Relaxed point defects in Mg4CdTe5 (P3m1)

Each is one defect in a periodic cell, named by the atoms that it adds and removes. Nearby atoms may have rearranged, and its site needn't be the most stable one. Unless it was free, the lattice is the bulk crystal's, which may come from another functional.

One Te vacancy (Cd8Mg32Te39, charge +2), relaxed in r2SCAN+rVV10:
79
Lattice="9.1393 0 0 4.5697 7.9149 0 0 0 37.2344" pbc="T T T"
Mg 0.017 0.014 0.07
Mg 4.59 0.024 0.122
Mg 2.313 3.971 0.121
Mg 6.851 3.963 0.101
Te 9.153 2.646 0.868
Te 4.587 2.654 0.947
Te 6.863 6.614 0.875
Te 11.461 6.623 0.897
Mg 9.127 2.622 3.712
Mg 6.835 6.589 3.717
Mg 11.429 6.596 3.732
Mg 4.559 2.628 3.766
Te 6.849 3.95 4.571
Te 11.399 3.951 4.566
Te 9.124 7.889 4.568
Te 13.702 7.909 4.585
Mg 0.019 0.021 7.391
Mg 4.586 0.014 7.374
Mg 2.297 3.977 7.373
Mg 6.872 3.977 7.378
Te 4.587 2.658 8.25
Te 9.158 2.662 8.26
Te 6.876 6.615 8.259
Te 11.443 6.616 8.255
Mg 4.549 2.619 11.029
Mg 9.119 2.625 11.035
Mg 6.839 6.575 11.034
Mg 11.402 6.575 11.032
Te 6.83 3.935 11.948
Te 11.402 3.936 11.947
Te 9.117 7.894 11.946
Te 13.687 7.894 11.93
Mg 0.018 0.015 14.686
Mg 4.584 0.015 14.704
Mg 2.3 3.972 14.705
Mg 6.873 3.973 14.708
Te 9.159 2.647 15.629
Te 4.588 2.655 15.62
Te 6.868 6.616 15.628
Te 11.448 6.617 15.619
Cd 4.51 2.59 18.392
Cd 9.084 2.575 18.4
Cd 6.788 6.558 18.398
Cd 11.381 6.557 18.388
Te 6.819 3.929 19.434
Te 11.383 3.934 19.44
Te 9.107 7.879 19.442
Te 13.672 7.882 19.517
Mg 6.857 3.964 22.143
Mg 0.005 0.001 22.241
Mg 4.595 0.016 22.156
Mg 2.312 3.982 22.153
Te 4.585 2.651 23.103
Te 9.157 2.66 23.141
Te 6.88 6.601 23.156
Te 11.432 6.607 23.203
Cd 4.571 2.632 25.843
Cd 9.13 3.116 25.828
Cd 7.268 6.321 25.846
Cd 10.965 6.328 25.899
Te 4.536 0.081 27.127
Te 2.342 3.888 27.129
Te 6.803 3.904 27.148
Mg 4.592 0.02 29.998
Mg 2.316 3.968 29.996
Mg 6.86 3.962 30.007
Te 4.587 2.648 30.786
Te 9.163 2.711 30.804
Te 6.913 6.59 30.793
Te 11.443 6.608 30.757
Mg 0.038 0.031 31.37
Mg 4.552 2.619 33.625
Mg 6.958 6.525 33.644
Mg 11.328 6.534 33.611
Mg 9.135 2.76 33.657
Te 4.567 7.908 34.288
Te 4.57 0.009 34.521
Te 2.304 3.943 34.52
Te 6.809 3.929 34.502

One Te vacancy (Cd8Mg32Te39, charge -2), relaxed in r2SCAN+rVV10:
79
Lattice="9.1393 0 0 4.5697 7.9149 0 0 0 37.2344" pbc="T T T"
Te 4.624 2.671 0.836
Te 9.169 2.726 0.834
Te 11.467 6.655 0.847
Te 6.886 6.68 0.856
Mg 4.579 2.636 3.612
Mg 9.139 2.654 3.606
Mg 6.854 6.608 3.627
Mg 11.427 6.603 3.62
Te 4.57 -0.001 4.6
Te 9.135 0.014 4.594
Te 2.289 3.957 4.587
Te 6.852 3.963 4.596
Mg 0.018 0.019 7.392
Mg 4.589 0.011 7.395
Mg 2.302 3.969 7.387
Mg 6.874 3.972 7.394
Te 4.59 2.653 8.324
Te 9.16 2.656 8.336
Te 6.873 6.614 8.331
Te 11.447 6.609 8.328
Mg 4.547 2.609 11.145
Mg 9.117 2.611 11.166
Mg 6.83 6.576 11.158
Mg 11.401 6.57 11.154
Te 6.823 3.931 12.044
Te 11.404 3.928 12.05
Te 9.115 7.888 12.059
Te 13.679 7.883 12.062
Mg 2.303 3.954 14.905
Mg 6.842 3.957 14.896
Mg 4.566 7.898 14.926
Mg 9.147 7.91 14.922
Te 9.142 2.643 15.722
Te 4.58 2.635 15.794
Te 6.863 6.589 15.773
Te 11.426 6.582 15.793
Cd 9.108 2.628 18.626
Cd 4.558 2.594 18.73
Cd 6.825 6.525 18.703
Cd 11.369 6.515 18.736
Te 13.683 7.903 19.557
Te 2.258 3.882 19.68
Te 6.862 3.914 19.687
Te 9.107 7.875 19.651
Mg 4.575 7.859 22.427
Mg 2.194 3.766 22.621
Mg 6.958 3.91 22.646
Mg 9.141 7.834 22.569
Te 4.609 2.587 23.243
Te 11.446 6.463 23.172
Te 6.838 6.583 23.333
Te 9.115 2.442 23.593
Cd 5.489 6.523 26.108
Cd 11.85 6.511 26.143
Cd 4.731 2.498 26.218
Te 6.947 4.102 26.835
Te 9.335 7.677 26.826
Cd 8.946 1.874 26.852
Te 2.293 3.743 26.908
Mg 9.064 0.379 29.189
Mg 4.694 0.045 29.539
Mg 2.4 4.024 29.616
Mg 6.896 4.161 29.555
Te 6.787 6.88 30.42
Te 11.6 6.705 30.53
Te 4.699 2.688 30.599
Te 9.179 2.899 30.67
Mg 6.811 6.724 33.165
Mg 4.606 2.661 33.326
Mg 11.484 6.638 33.263
Mg 9.123 2.764 33.365
Te 9.136 0.101 34.333
Te 2.329 4.006 34.338
Te 6.822 4.105 34.319
Te 9.155 7.91 34.28
Mg 4.608 0.033 37.037
Mg 9.171 0.078 37.077
Mg 2.345 4.015 37.083
Mg 6.875 4.053 37.066

One Te vacancy (Cd8Mg32Te39, charge +1, atomic moments summing to 0.3 μB), relaxed in r2SCAN+rVV10:
79
Lattice="9.1393 0 0 4.5697 7.9149 0 0 0 37.2344" pbc="T T T"
Mg 4.592 0.021 0.09
Mg 2.312 3.972 0.089
Mg 6.86 3.966 0.074
Te 9.158 2.632 0.877
Te 6.852 6.625 0.879
Te 11.471 6.627 0.904
Te 4.59 2.655 0.954
Mg 9.126 2.618 3.699
Mg 6.831 6.592 3.7
Mg 11.431 6.595 3.72
Mg 4.56 2.629 3.757
Te 6.851 3.954 4.587
Te 11.397 3.95 4.582
Te 9.124 7.888 4.582
Te 13.701 7.909 4.606
Mg 0.017 0.021 7.404
Mg 4.583 0.013 7.385
Mg 6.872 3.978 7.388
Mg 11.434 3.977 7.385
Te 4.586 2.658 8.26
Te 9.156 2.662 8.28
Te 6.873 6.616 8.279
Te 11.441 6.617 8.273
Mg 4.548 2.62 11.052
Mg 9.118 2.621 11.066
Mg 6.836 6.576 11.066
Mg 11.402 6.576 11.061
Te 6.828 3.935 11.963
Te 11.402 3.936 11.961
Te 9.116 7.897 11.961
Te 13.684 7.893 11.961
Mg 0.012 0.009 14.742
Mg 4.582 0.011 14.743
Mg 2.298 3.967 14.743
Mg 6.868 3.967 14.745
Te 9.156 2.649 15.639
Te 4.585 2.651 15.638
Te 6.87 6.609 15.638
Te 11.439 6.608 15.638
Cd 4.526 2.601 18.442
Cd 9.098 2.599 18.444
Cd 6.812 6.561 18.444
Cd 11.379 6.557 18.443
Te 6.829 3.935 19.459
Te 11.398 3.935 19.465
Te 9.114 7.893 19.466
Te 13.682 7.892 19.469
Mg 4.583 0.001 22.231
Mg 2.297 3.974 22.229
Mg 6.855 3.959 22.22
Mg 13.7 7.903 22.233
Te 4.578 2.645 23.142
Te 9.149 2.634 23.146
Te 6.856 6.602 23.159
Te 11.432 6.604 23.187
Cd 4.534 2.605 25.932
Cd 9.111 2.776 25.923
Cd 6.92 6.508 25.947
Cd 11.462 6.607 26.011
Te 2.283 3.954 27.034
Te 9.138 7.899 27.025
Te 6.81 3.922 27.072
Mg 4.593 0.04 29.834
Mg 2.334 3.958 29.839
Mg 6.832 3.945 29.864
Te 11.417 6.593 30.748
Te 4.577 2.641 30.782
Te 9.162 2.74 30.78
Te 6.944 6.57 30.775
Mg 0.041 0.029 31.19
Mg 4.549 2.616 33.58
Mg 9.132 2.756 33.59
Mg 6.956 6.522 33.585
Mg 11.322 6.529 33.556
Te 4.564 7.905 34.249
Te 4.566 0.003 34.521
Te 2.297 3.94 34.519
Te 6.811 3.927 34.502
Mg 0.015 0.014 37.194

One Mg vacancy (Cd8Mg31Te40, charge -2), relaxed in r2SCAN+rVV10:
79
Lattice="9.1393 0 0 4.5697 7.9149 0 0 0 37.2344" pbc="T T T"
Mg 0.014 0.012 0.049
Mg 4.583 0.006 0.055
Mg 2.293 3.97 0.055
Mg 6.876 3.972 0.053
Te 4.589 2.653 0.927
Te 11.444 6.611 0.949
Te 9.157 2.649 0.958
Te 6.869 6.612 0.955
Mg 4.566 2.633 3.762
Mg 9.131 2.614 3.808
Mg 6.835 6.592 3.804
Mg 11.428 6.593 3.797
Te 2.28 3.943 4.63
Te 6.839 3.942 4.647
Te 9.13 7.912 4.627
Te 13.696 7.9 4.695
Mg 4.589 0.024 7.498
Mg 2.314 3.968 7.503
Mg 6.861 3.965 7.516
Mg 0.017 0.013 7.603
Te 9.163 2.675 8.328
Te 6.896 6.604 8.328
Te 11.426 6.603 8.332
Te 4.589 2.652 8.375
Mg 9.131 2.556 11.224
Mg 6.793 6.611 11.224
Mg 11.46 6.608 11.228
Mg 4.562 2.627 11.291
Te 6.863 3.949 12.023
Te 11.393 3.949 12.027
Te 9.125 7.881 12.028
Te 13.691 7.888 12.047
Mg 11.336 4.006 14.926
Mg 7.037 4.05 14.928
Mg 9.148 7.829 14.927
Te 9.188 2.418 15.538
Te 6.715 6.73 15.539
Te 4.624 2.681 15.604
Te 11.545 6.668 15.566
Cd 9.113 2.576 18.264
Cd 11.362 6.55 18.288
Cd 6.805 6.564 18.266
Cd 4.544 2.609 18.379
Te 6.87 3.947 19.432
Te 11.396 3.937 19.45
Te 9.111 7.89 19.452
Te 13.681 7.883 19.456
Mg 0.03 0.024 22.161
Mg 4.599 0.024 22.169
Mg 2.312 3.984 22.167
Mg 6.89 3.985 22.153
Te 4.603 2.668 23.151
Te 9.17 2.665 23.161
Te 6.886 6.621 23.162
Te 11.454 6.623 23.165
Cd 4.529 2.607 25.933
Cd 9.096 2.607 25.94
Cd 6.813 6.561 25.941
Cd 11.38 6.562 25.943
Te 6.832 3.942 27.03
Te 11.404 3.94 27.029
Te 9.116 7.903 27.028
Te 13.687 7.9 27.028
Mg 0.024 0.017 29.789
Mg 4.594 0.019 29.79
Mg 2.312 3.974 29.791
Mg 6.878 3.974 29.792
Te 9.167 2.658 30.749
Te 6.881 6.616 30.749
Te 4.597 2.657 30.758
Te 11.451 6.615 30.751
Mg 4.555 2.623 33.546
Mg 9.126 2.623 33.535
Mg 6.841 6.58 33.536
Mg 11.41 6.58 33.538
Te 6.841 3.941 34.473
Te 11.404 3.94 34.474
Te 9.122 7.895 34.474
Te 13.693 7.897 34.471

One Mg vacancy (Cd8Mg31Te40, charge -1, atomic moments summing to 0.6 μB), relaxed in r2SCAN+rVV10:
79
Lattice="9.1393 0 0 4.5697 7.9149 0 0 0 37.2344" pbc="T T T"
Mg 0.016 0.008 0.028
Mg 4.587 0.013 0.023
Mg 2.303 3.967 0.023
Mg 6.869 3.966 0.023
Te 4.588 2.652 0.938
Te 9.159 2.651 0.927
Te 6.878 6.607 0.928
Te 11.44 6.606 0.932
Mg 9.137 2.626 3.747
Mg 6.858 6.579 3.75
Mg 4.562 2.623 3.762
Mg 11.411 6.578 3.754
Te 6.851 3.94 4.639
Te 4.563 7.894 4.62
Te 2.274 3.94 4.653
Te 9.13 7.899 4.655
Mg 0.032 0.008 7.449
Mg 4.597 0.018 7.496
Mg 2.304 3.971 7.491
Mg 6.904 3.975 7.476
Te 4.611 2.673 8.335
Te 6.883 6.614 8.346
Te 11.461 6.617 8.33
Te 9.175 2.634 8.353
Mg 9.131 2.479 11.203
Mg 4.591 2.666 11.175
Mg 6.753 6.616 11.191
Mg 11.516 6.628 11.172
Te 9.133 7.909 11.924
Te 6.893 3.946 12.032
Te 11.396 3.944 11.966
Te 4.556 7.855 12.24
Mg 4.549 0.214 14.705
Mg 11.353 3.898 14.778
Mg 7.122 3.994 14.854
Te 9.225 2.339 15.586
Te 6.936 6.678 15.622
Te 4.649 2.824 15.653
Te 11.211 6.56 15.68
Cd 9.109 2.631 18.31
Cd 4.537 2.622 18.442
Cd 6.817 6.568 18.386
Cd 11.369 6.561 18.475
Te 4.529 0.005 19.499
Te 6.861 3.947 19.461
Te 11.393 3.927 19.494
Te 13.681 7.91 19.45
Mg 0.004 0.009 22.204
Mg 2.293 3.972 22.248
Mg 6.879 3.979 22.219
Mg 4.574 0.032 22.255
Te 9.152 2.645 23.172
Te 4.592 2.674 23.18
Te 6.861 6.617 23.171
Te 11.433 6.617 23.172
Cd 4.527 2.61 25.987
Cd 9.093 2.602 25.979
Cd 6.807 6.563 25.978
Cd 11.381 6.564 25.977
Te 6.832 3.943 27.031
Te 11.394 3.943 27.026
Te 9.112 7.898 27.024
Te 13.682 7.896 27.031
Mg 0.014 0.013 29.809
Mg 4.584 0.014 29.806
Mg 2.299 3.973 29.807
Mg 6.87 3.972 29.81
Te 4.587 2.655 30.736
Te 9.158 2.654 30.739
Te 6.872 6.613 30.739
Te 11.44 6.612 30.74
Mg 4.559 2.622 33.529
Mg 9.129 2.621 33.532
Mg 6.843 6.58 33.531
Mg 11.413 6.58 33.533
Te 6.84 3.938 34.45
Te 11.411 3.938 34.45
Te 9.125 7.897 34.451
Te 13.695 7.895 34.453

One Cd vacancy (Cd7Mg32Te40, charge -1, atomic moments summing to 0.6 μB), relaxed in r2SCAN+rVV10:
79
Lattice="9.1393 0 0 4.5697 7.9149 0 0 0 37.2344" pbc="T T T"
Mg 0.009 0.01 -0.001
Mg 4.579 0.01 0.005
Mg 2.293 3.967 0.001
Mg 6.864 3.967 0
Te 9.151 2.65 0.927
Te 4.581 2.651 0.926
Te 6.865 6.607 0.926
Te 11.437 6.607 0.926
Mg 4.555 2.624 3.738
Mg 9.124 2.622 3.739
Mg 6.835 6.577 3.738
Mg 11.413 6.578 3.738
Te 11.406 3.939 4.649
Te 9.121 7.894 4.637
Te 6.837 3.938 4.652
Te 13.691 7.897 4.653
Mg 0.018 0.014 7.477
Mg 4.588 0.008 7.458
Mg 2.306 3.968 7.474
Mg 6.874 3.966 7.477
Te 4.593 2.644 8.365
Te 9.163 2.654 8.365
Te 6.878 6.61 8.363
Te 11.444 6.612 8.366
Mg 4.563 2.607 11.198
Mg 9.129 2.62 11.201
Mg 6.841 6.575 11.193
Mg 11.413 6.58 11.199
Te 2.276 3.934 12.049
Te 6.842 3.934 12.062
Te 9.12 7.882 12.085
Te 13.696 7.896 12.065
Mg 9.188 0.134 14.91
Mg 6.989 3.935 14.904
Mg 11.359 3.918 14.886
Mg 9.138 7.9 14.934
Te 4.603 2.663 15.66
Te 11.476 6.603 15.672
Te 6.85 6.593 15.768
Te 9.182 2.672 15.93
Cd 4.575 2.55 18.49
Cd 11.456 6.602 18.513
Cd 6.543 6.428 18.65
Te 9.069 0.298 19.377
Te 6.999 3.759 19.389
Te 2.326 3.946 19.457
Te 9.069 7.815 19.451
Mg 0.029 0.037 22.105
Mg 6.887 3.983 22.128
Mg 4.6 0.02 22.208
Mg 2.329 3.99 22.232
Te 4.62 2.661 23.135
Te 9.175 2.671 23.126
Te 6.869 6.621 23.101
Te 11.471 6.639 23.132
Cd 4.543 2.609 25.936
Cd 9.107 2.617 25.915
Cd 6.805 6.564 25.904
Cd 11.397 6.576 25.933
Te 11.412 3.949 26.981
Te 6.844 3.951 26.985
Te 9.113 7.894 26.973
Te 13.699 7.914 26.986
Mg 4.59 0.015 29.748
Mg 0.024 0.02 29.76
Mg 2.311 3.977 29.754
Mg 6.877 3.977 29.758
Te 4.596 2.654 30.704
Te 9.167 2.662 30.705
Te 6.879 6.617 30.709
Te 11.448 6.618 30.705
Mg 4.554 2.621 33.493
Mg 9.125 2.624 33.491
Mg 6.84 6.581 33.496
Mg 11.408 6.581 33.493
Te 6.837 3.939 34.433
Te 11.406 3.94 34.434
Te 9.121 7.897 34.438
Te 13.69 7.898 34.433

One interstitial Te atom (Cd8Mg32Te41, charge -2), loosely relaxed in r2SCAN+rVV10:
81
Lattice="9.1393 0 0 4.5697 7.9149 0 0 0 37.2344" pbc="T T T"
Mg 9.135 0 0.011
Mg 6.851 3.957 0.009
Mg 11.42 3.956 -0.003
Te 4.568 2.639 0.924
Te 9.139 2.64 0.937
Te 6.853 6.597 0.936
Te 11.424 6.595 0.932
Mg 4.535 2.617 3.721
Mg 9.102 2.597 3.736
Mg 6.809 6.564 3.74
Mg 11.4 6.57 3.729
Te 6.818 3.918 4.63
Te 11.381 3.927 4.61
Te 9.103 7.886 4.588
Te 13.668 7.881 4.666
Mg 11.39 3.946 7.433
Mg 9.125 7.901 7.4
Mg 6.853 3.927 7.46
Mg 13.688 7.911 7.512
Te 4.544 2.622 8.27
Te 6.864 6.578 8.276
Te 11.385 6.582 8.301
Te 9.136 2.64 8.361
Mg 4.494 2.613 11.105
Mg 6.86 6.559 11.119
Mg 11.315 6.544 11.158
Mg 9.11 2.619 11.257
Te 4.519 7.827 11.805
Te 6.77 3.926 11.933
Te 4.509 0.008 12.043
Te 11.399 3.933 12.04
Mg 4.539 7.862 14.636
Mg 6.78 3.96 14.808
Mg 4.546 0.101 14.941
Mg 11.32 4.042 14.966
Te 9.059 2.561 15.373
Te 6.814 6.62 15.562
Te 11.42 6.702 15.624
Te 4.501 2.751 15.799
Cd 9.969 3.044 18.209
Cd 10.906 5.572 18.376
Cd 6.388 6.598 18.446
Cd 4.996 2.916 18.649
Te 7.483 4.241 19.334
Te 8.929 0.555 19.405
Te 5.951 0.353 19.551
Te 2.905 0.943 19.644
Te 3.792 4.821 20.345
Mg 6.416 4.094 21.937
Mg 4.479 0.066 22.043
Mg 13.482 7.762 22.118
Mg 2.237 3.818 22.382
Te 8.896 2.64 22.966
Te 6.75 6.64 23.094
Te 11.206 6.543 23.313
Te 4.522 2.527 23.397
Cd 9.017 2.61 25.728
Cd 6.679 6.489 25.857
Cd 11.304 6.535 26.041
Cd 4.485 2.45 26.134
Te 9.052 0.018 26.975
Te 6.793 3.895 27.021
Te 11.309 3.86 27.028
Te 8.979 7.74 27.133
Mg 9.122 0.009 29.711
Mg 11.382 3.929 29.749
Mg 6.851 3.966 29.748
Mg 9.111 7.889 29.838
Te 4.558 2.644 30.735
Te 11.433 6.575 30.737
Te 9.111 2.626 30.76
Te 6.806 6.593 30.771
Mg 4.536 2.61 33.487
Mg 9.1 2.608 33.508
Mg 6.806 6.564 33.516
Mg 11.4 6.561 33.487
Te 6.814 3.924 34.472
Te 11.388 3.923 34.458
Te 9.106 7.878 34.45
Te 13.665 7.887 34.477
Mg 9.137 7.911 37.229

One interstitial Te atom (Cd8Mg32Te41, charge -1, atomic moments summing to 0.5 μB), loosely relaxed in r2SCAN+rVV10:
81
Lattice="9.1393 0 0 4.5697 7.9149 0 0 0 37.2344" pbc="T T T"
Te 4.553 2.632 0.916
Te 9.124 2.635 0.916
Te 6.839 6.59 0.898
Te 11.406 6.588 0.92
Mg 4.526 2.611 3.707
Mg 9.095 2.606 3.707
Mg 6.809 6.565 3.687
Mg 11.38 6.562 3.711
Te 6.809 3.929 4.604
Te 11.375 3.921 4.61
Te 9.087 7.881 4.596
Te 13.664 7.879 4.609
Mg 11.407 3.95 7.417
Mg 6.848 3.963 7.408
Mg 9.109 7.907 7.395
Mg 13.698 7.909 7.415
Te 4.567 2.633 8.274
Te 9.125 2.635 8.302
Te 6.843 6.595 8.323
Te 11.401 6.599 8.273
Mg 4.555 2.598 11.084
Mg 9.097 2.598 11.125
Mg 11.347 6.57 11.085
Mg 6.811 6.564 11.151
Te 2.263 3.92 11.917
Te 6.815 3.916 11.998
Te 9.09 7.897 12.025
Te 13.63 7.862 11.956
Mg 2.288 3.956 14.729
Mg 6.882 3.936 14.839
Mg 13.621 7.868 14.783
Mg 4.578 0.023 14.876
Te 9.185 2.586 15.569
Te 6.813 6.613 15.573
Te 4.572 2.684 15.73
Te 11.382 6.54 15.718
Cd 9.859 2.948 18.406
Cd 6.416 6.669 18.395
Cd 4.913 2.931 18.55
Cd 10.677 5.694 18.455
Te 7.449 4.287 19.34
Te 8.831 0.479 19.467
Te 5.855 0.429 19.586
Te 2.803 0.984 19.698
Te 3.594 4.792 20.163
Mg 4.482 0.084 22.113
Mg 6.733 4.023 22.081
Mg 13.529 7.806 22.21
Mg 2.309 3.864 22.416
Te 9.04 2.619 23.057
Te 6.779 6.623 23.11
Te 4.625 2.599 23.334
Te 11.24 6.569 23.302
Cd 9.043 2.602 25.853
Cd 6.712 6.522 25.905
Cd 4.526 2.53 26.105
Cd 11.292 6.541 26.059
Te 6.819 3.928 27.034
Te 11.344 3.878 27.023
Te 13.622 7.909 26.988
Te 8.996 7.819 27.09
Mg 13.674 7.91 29.747
Mg 11.38 3.927 29.773
Mg 6.836 3.957 29.789
Mg 9.095 7.889 29.829
Te 4.546 2.633 30.723
Te 9.106 2.619 30.742
Te 11.406 6.573 30.719
Te 6.802 6.589 30.752
Mg 4.521 2.604 33.49
Mg 9.09 2.599 33.506
Mg 6.795 6.561 33.515
Mg 11.378 6.556 33.486
Te 6.802 3.916 34.445
Te 11.374 3.919 34.44
Te 9.09 7.876 34.433
Te 13.648 7.878 34.451
Mg 6.833 3.945 37.222
Mg 11.406 3.95 37.22
Mg 9.124 7.908 37.215
Mg 13.684 7.908 37.228

One interstitial Mg atom (Cd8Mg33Te40, charge +2), relaxed in r2SCAN+rVV10:
81
Lattice="9.1393 0 0 4.5697 7.9149 0 0 0 37.2344" pbc="T T T"
Mg 0.105 0.061 0.076
Mg 4.502 0.056 0.113
Mg 2.296 3.877 0.123
Te 11.451 6.617 0.681
Te 4.642 2.684 0.901
Te 9.113 2.672 0.934
Te 6.871 6.563 0.941
Mg 11.427 6.599 3.622
Mg 4.581 2.642 3.742
Mg 9.112 2.638 3.769
Mg 6.844 6.564 3.776
Te 11.415 3.975 4.526
Te 9.15 7.896 4.532
Te 6.84 3.942 4.645
Te 13.683 7.896 4.565
Mg 0.008 0.012 7.392
Mg 4.606 0.02 7.368
Mg 2.311 3.99 7.363
Mg 6.878 3.98 7.454
Te 4.582 2.656 8.27
Te 9.182 2.655 8.268
Te 6.884 6.638 8.269
Te 11.444 6.614 8.28
Mg 4.546 2.619 11.066
Mg 9.13 2.622 11.064
Mg 6.84 6.588 11.064
Mg 11.404 6.578 11.076
Te 6.834 3.94 11.968
Te 11.405 3.939 11.991
Te 9.12 7.898 11.99
Te 13.688 7.897 11.98
Mg 6.869 3.976 14.747
Mg 0.016 0.019 14.753
Mg 4.582 0.019 14.76
Mg 2.3 3.973 14.761
Te 4.589 2.659 15.683
Te 9.154 2.658 15.682
Te 6.87 6.615 15.682
Te 11.442 6.617 15.675
Cd 4.516 2.6 18.469
Cd 9.088 2.598 18.468
Cd 6.799 6.56 18.468
Cd 11.37 6.557 18.455
Te 6.821 3.937 19.523
Te 11.391 3.943 19.533
Te 9.11 7.891 19.532
Te 13.667 7.89 19.535
Mg 6.876 3.981 22.249
Mg 0.03 0.029 22.261
Mg 4.587 0.025 22.259
Mg 2.303 3.982 22.26
Te 4.588 2.664 23.205
Te 9.168 2.665 23.211
Te 6.881 6.624 23.211
Te 11.45 6.626 23.278
Cd 4.638 2.666 25.946
Cd 9.068 2.638 25.955
Cd 6.821 6.531 25.956
Cd 11.353 6.538 26.016
Te 6.867 3.965 27.086
Te 0.021 0.015 27.158
Te 4.514 0.05 27.187
Te 2.302 3.878 27.194
Mg 2.254 1.296 28.692
Mg 6.86 3.958 29.844
Mg 11.446 4.212 30.024
Mg 9.375 7.806 30.017
Mg 13.471 7.777 29.993
Te 9.23 2.589 30.644
Te 6.859 6.703 30.632
Te 4.52 2.609 30.709
Te 11.425 6.596 31.274
Mg 9.159 2.61 33.546
Mg 6.848 6.626 33.535
Mg 4.569 2.629 33.59
Te 6.871 3.967 34.286
Te 0.049 0.02 34.464
Te 4.472 0.038 34.503
Te 2.276 3.827 34.514
Mg 11.398 6.564 34.487
Mg 6.885 3.981 37.181

One interstitial Cd atom (Cd9Mg32Te40, charge +2), relaxed in r2SCAN+rVV10:
81
Lattice="9.1393 0 0 4.5697 7.9149 0 0 0 37.2344" pbc="T T T"
Mg 0.041 0.026 0.096
Mg 4.558 0.022 0.118
Mg 2.296 3.942 0.126
Te 4.617 2.669 0.896
Te 9.126 2.665 0.903
Te 6.869 6.58 0.907
Te 11.446 6.614 0.855
Mg 4.576 2.635 3.729
Mg 9.119 2.632 3.734
Mg 6.845 6.575 3.736
Mg 11.421 6.588 3.7
Te 6.845 3.947 4.605
Te 11.415 3.946 4.558
Te 9.132 7.901 4.562
Te 13.697 7.902 4.575
Mg 0.024 0.022 7.381
Mg 4.597 0.023 7.374
Mg 2.311 3.981 7.371
Mg 6.881 3.981 7.404
Te 4.594 2.662 8.268
Te 9.173 2.662 8.271
Te 6.884 6.626 8.27
Te 11.452 6.619 8.264
Mg 4.549 2.619 11.054
Mg 9.121 2.619 11.056
Mg 6.835 6.578 11.056
Mg 11.404 6.577 11.05
Te 6.832 3.937 11.972
Te 11.402 3.938 11.97
Te 9.118 7.895 11.97
Te 13.685 7.894 11.969
Mg 0.02 0.022 14.74
Mg 4.587 0.024 14.739
Mg 2.304 3.978 14.739
Mg 6.874 3.978 14.745
Te 4.59 2.663 15.66
Te 9.163 2.661 15.659
Te 6.876 6.621 15.658
Te 11.444 6.62 15.65
Cd 4.508 2.592 18.443
Cd 9.089 2.595 18.441
Cd 6.798 6.558 18.44
Cd 11.367 6.552 18.428
Te 6.817 3.931 19.469
Te 11.388 3.94 19.5
Te 9.108 7.884 19.497
Te 13.667 7.887 19.491
Mg 0.044 0.037 22.219
Mg 4.589 0.029 22.226
Mg 2.307 3.981 22.229
Mg 6.875 3.979 22.194
Te 4.595 2.666 23.167
Te 9.162 2.673 23.168
Te 6.886 6.616 23.165
Te 11.461 6.631 23.224
Cd 4.626 2.647 25.916
Cd 9.028 2.633 25.915
Cd 6.812 6.497 25.912
Cd 11.375 6.535 25.969
Te 4.523 0.008 27.118
Te 2.275 3.881 27.126
Te 6.843 3.952 27.086
Te 4.578 7.913 27.091
Cd 2.252 1.278 28.625
Mg 6.878 3.974 29.858
Mg 13.542 7.829 29.949
Mg 11.468 4.123 29.965
Mg 9.322 7.868 29.965
Te 4.567 2.636 30.748
Te 9.22 2.615 30.694
Te 6.874 6.695 30.681
Te 11.43 6.59 31.057
Mg 4.553 2.62 33.629
Mg 9.168 2.609 33.604
Mg 6.853 6.633 33.598
Mg 11.408 6.569 33.944
Te 6.861 3.96 34.309
Te 0.017 0.001 34.473
Te 4.526 0.012 34.502
Te 2.279 3.888 34.512
Mg 6.871 3.973 37.213

Mg in place of one Te atom (Cd8Mg33Te39, charge +2), loosely relaxed in r2SCAN+rVV10:
80
Lattice="9.1393 0 0 4.5697 7.9149 0 0 0 37.2344" pbc="T T T"
Mg 0.018 0.015 0.029
Mg 4.591 0.023 0.114
Mg 2.311 3.971 0.109
Mg 6.856 3.965 0.081
Te 9.153 2.641 0.858
Te 4.591 2.656 0.936
Te 6.859 6.616 0.862
Te 11.467 6.624 0.888
Mg 9.123 2.618 3.692
Mg 6.83 6.585 3.695
Mg 11.43 6.594 3.716
Mg 4.558 2.625 3.751
Te 6.848 3.949 4.565
Te 11.395 3.948 4.557
Te 9.121 7.883 4.555
Te 13.701 7.907 4.581
Mg 0.017 0.019 7.379
Mg 4.582 0.004 7.355
Mg 6.873 3.976 7.365
Mg 11.43 3.974 7.357
Te 4.584 2.652 8.222
Te 9.155 2.659 8.264
Te 6.871 6.613 8.26
Te 11.443 6.612 8.25
Mg 4.54 2.614 10.991
Mg 9.112 2.611 11.034
Mg 6.825 6.574 11.031
Mg 11.401 6.575 11.021
Te 6.814 3.927 11.93
Te 11.402 3.931 11.926
Te 9.112 7.896 11.925
Te 13.677 7.886 11.965
Mg 0.008 0.011 14.723
Mg 4.584 0.02 14.677
Mg 2.308 3.967 14.677
Mg 6.847 3.961 14.68
Te 9.151 2.674 15.596
Te 6.885 6.599 15.601
Te 11.422 6.599 15.62
Te 4.578 2.647 15.662
Cd 4.496 2.579 18.436
Cd 9.084 2.686 18.362
Cd 6.877 6.505 18.369
Cd 11.308 6.513 18.386
Te 13.684 7.895 19.215
Te 6.813 3.923 19.511
Te 11.381 3.93 19.541
Te 9.103 7.879 19.546
Mg 13.665 7.881 21.857
Mg 6.821 3.939 22.248
Mg 4.567 0.039 22.275
Mg 2.31 3.94 22.271
Te 9.128 2.532 23.238
Te 4.573 2.648 23.228
Te 6.765 6.638 23.236
Te 11.477 6.627 23.242
Mg 13.697 7.905 24.963
Cd 4.609 2.673 26.011
Cd 9.153 2.753 26.133
Cd 6.952 6.562 26.142
Cd 11.41 6.593 26.208
Te 4.586 0.067 27.106
Te 2.338 3.949 27.115
Te 6.86 3.966 27.156
Mg 4.599 0.048 29.968
Mg 2.339 3.965 29.974
Mg 6.853 3.964 30
Te 4.595 2.655 30.822
Te 9.172 2.705 30.762
Te 6.919 6.603 30.761
Te 11.433 6.607 30.754
Mg 0.033 0.027 31.334
Mg 4.554 2.621 33.645
Mg 9.14 2.764 33.61
Mg 6.963 6.53 33.607
Mg 11.326 6.535 33.598
Te 4.57 7.913 34.261
Te 4.568 0.005 34.521
Te 2.296 3.946 34.516
Te 6.822 3.936 34.487
